Relaxed structures: GaAs0.4375P0.5625/Al0.1875Ga0.8125As on GaAs(001)

Each layer is strained to the substrate's lattice, and an alloy is one quasirandom cell.

A superlattice of the two layers (Al4As33Ga44P15), relaxed in r2SCAN:
96
Lattice="7.9917 0 0 0 7.9917 0 0 0 33.2192" pbc="T T T"
Ga 7.947 0.002 0.685
Ga 0.002 3.995 0.723
Ga 3.995 4.008 0.706
Ga 4.037 7.981 0.67
P 2.006 4.004 2.047
P 5.986 4.002 2.024
As 2.003 7.988 2.044
P 5.985 7.986 2.026
Ga 5.953 2.001 3.33
Ga 2.044 2.045 3.396
Ga 2 5.952 3.421
Ga 5.99 5.99 3.356
P 4.023 2.006 4.714
As 7.97 2.006 4.728
P 4.02 5.986 4.707
P 7.967 5.985 4.708
Ga 4.051 4 6.036
Ga 4.044 7.988 6.023
Ga 7.935 4.051 6.084
Ga 7.941 7.936 6.069
As 2.012 4.011 7.417
P 5.978 4.012 7.42
As 2.011 7.976 7.413
P 5.978 7.976 7.415
Ga 5.99 2.003 8.715
Ga 2 1.996 8.802
Ga 2.053 5.996 8.844
Ga 5.943 5.989 8.764
As 4.021 2.002 10.171
As 7.966 2.004 10.17
P 4.021 5.989 10.168
As 7.97 5.988 10.167
Ga 4.01 4.048 11.547
Ga 4.051 7.938 11.521
Ga 7.98 4 11.596
Ga 7.935 7.989 11.566
P 2.016 4.013 12.883
P 5.977 4.011 12.902
As 2.013 7.978 12.889
P 5.977 7.976 12.911
Ga 2.057 2.048 14.223
Ga 5.938 2.004 14.199
Ga 2.001 5.947 14.274
Ga 5.991 5.987 14.25
P 4.003 2.008 15.583
As 7.988 2.005 15.566
P 4.001 5.985 15.584
P 7.987 5.981 15.582
Ga 4.004 4 16.91
Ga 7.982 4.033 16.942
Al 0.002 7.947 16.922
Ga 3.995 7.988 16.897
As 2.007 4.003 18.332
As 5.983 4.004 18.349
As 2.004 7.983 18.326
As 5.988 7.983 18.325
Ga 2.001 1.997 19.739
Ga 5.99 1.993 19.744
Ga 2.01 5.994 19.755
Ga 5.982 5.998 19.761
As 0.001 1.996 21.161
As 3.994 1.996 21.168
As 0.001 5.995 21.166
As 3.994 5.995 21.186
Al 0.001 0.001 22.579
Ga 3.995 0.003 22.598
Al 0 3.994 22.576
Ga 3.996 3.992 22.595
As 1.993 0.001 24.004
As 5.999 0.001 24.004
As 1.994 3.994 24.003
As 5.998 3.994 24.002
Ga 2 1.999 25.424
Ga 5.992 1.999 25.425
Ga 2 5.993 25.422
Ga 5.991 5.992 25.423
As 0.001 1.995 26.838
As 3.995 1.997 26.842
As 0.001 5.997 26.839
As 3.995 5.995 26.841
Ga 0.003 3.995 28.249
Al -0.001 0.001 28.257
Ga 3.997 0 28.263
Ga 3.993 3.997 28.255
As 1.994 0.002 29.674
As 5.998 0.002 29.677
As 1.996 3.995 29.674
As 5.996 3.995 29.658
Ga 2 1.998 31.097
Ga 5.991 2.01 31.087
Ga 1.993 5.994 31.089
Ga 6 5.983 31.079
As 4 2.008 32.507
As 7.986 2.008 32.506
As 4.001 5.984 32.485
As 7.987 5.985 32.507
